Relaxed structures: GaTe

Superlattices of GaTe and AlTe were built with (001) interfaces. Each has n planes of Ga and then n of Al, and n was varied. Each stands free: its atoms and lattice relaxed, so the two kinds of layer share one in-plane lattice. The two pure crystals are given unstrained, in the same structure.

GaTe (Fm-3m), relaxed in r2SCAN+D3(BJ) (GPAW):
{"group": "Fm-3m", "cell": {"a": 5.802}, "sites": [["Ga", "4a", 0, 0, 0], ["Te", "4b", 0, 0, 0.5]]}

AlGaTe2 (P4/mmm), 1 + 1 superlattice, relaxed in PBEsol (our DFT code):
{"group": "P4/mmm", "cell": {"a": 4.094, "c": 5.802}, "sites": [["Al", "1a", 0, 0, 0], ["Ga", "1d", 0.5, 0.5, 0.5], ["Te", "1b", 0, 0, 0.5], ["Te", "1c", 0.5, 0.5, 0]]}

AlGaTe2 (P4/mmm), 1 + 1 superlattice, relaxed in r2SCAN+D3(BJ) (GPAW):
{"group": "P4/mmm", "cell": {"a": 4.103, "c": 5.8}, "sites": [["Al", "1a", 0, 0, 0], ["Ga", "1d", 0.5, 0.5, 0.5], ["Te", "1b", 0, 0, 0.5], ["Te", "1c", 0.5, 0.5, 0]]}

AlGaTe2 (P4/nmm), 2 + 2 superlattice, relaxed in PBEsol (our DFT code):
{"group": "P4/nmm", "origin": 2, "cell": {"a": 4.098, "c": 11.613}, "sites": [["Al", "2c", 0.25, 0.25, 0.1273], ["Ga", "2c", 0.25, 0.25, 0.6237], ["Te", "2c", 0.25, 0.25, 0.3713], ["Te", "2c", 0.25, 0.25, 0.8789]]}

AlGaTe2 (P4/mmm), 3 + 3 superlattice, relaxed in r2SCAN (our DFT code):
{"group": "P4/mmm", "cell": {"a": 4.149, "c": 17.564}, "sites": [["Al", "1c", 0.5, 0.5, 0], ["Al", "2g", 0, 0, 0.1686], ["Ga", "1b", 0, 0, 0.5], ["Ga", "2h", 0.5, 0.5, 0.3357], ["Te", "1a", 0, 0, 0], ["Te", "1d", 0.5, 0.5, 0.5], ["Te", "2g", 0, 0, 0.3275], ["Te", "2h", 0.5, 0.5, 0.161]]}

AlGaTe2 (P4/mmm), 3 + 3 superlattice, relaxed in PBEsol (our DFT code):
{"group": "P4/mmm", "cell": {"a": 4.105, "c": 17.393}, "sites": [["Al", "1c", 0.5, 0.5, 0], ["Al", "2g", 0, 0, 0.1683], ["Ga", "1b", 0, 0, 0.5], ["Ga", "2h", 0.5, 0.5, 0.3352], ["Te", "1a", 0, 0, 0], ["Te", "1d", 0.5, 0.5, 0.5], ["Te", "2g", 0, 0, 0.3288], ["Te", "2h", 0.5, 0.5, 0.1622]]}

AlGaTe2 (P4/nmm), 4 + 4 superlattice, relaxed in r2SCAN (our DFT code):
{"group": "P4/nmm", "origin": 2, "cell": {"a": 4.146, "c": 23.538}, "sites": [["Al", "2c", 0.25, 0.25, 0.1889], ["Al", "2c", 0.25, 0.25, 0.938], ["Ga", "2c", 0.25, 0.25, 0.4403], ["Ga", "2c", 0.25, 0.25, 0.6862], ["Te", "2c", 0.25, 0.25, 0.0606], ["Te", "2c", 0.25, 0.25, 0.3058], ["Te", "2c", 0.25, 0.25, 0.5645], ["Te", "2c", 0.25, 0.25, 0.8194]]}

AlGaTe2 (P4/nmm), 4 + 4 superlattice, relaxed in PBEsol (our DFT code):
{"group": "P4/nmm", "origin": 2, "cell": {"a": 4.105, "c": 23.248}, "sites": [["Al", "2c", 0.25, 0.25, 0.1888], ["Al", "2c", 0.25, 0.25, 0.9379], ["Ga", "2c", 0.25, 0.25, 0.4389], ["Ga", "2c", 0.25, 0.25, 0.6865], ["Te", "2c", 0.25, 0.25, 0.0614], ["Te", "2c", 0.25, 0.25, 0.3076], ["Te", "2c", 0.25, 0.25, 0.564], ["Te", "2c", 0.25, 0.25, 0.8177]]}
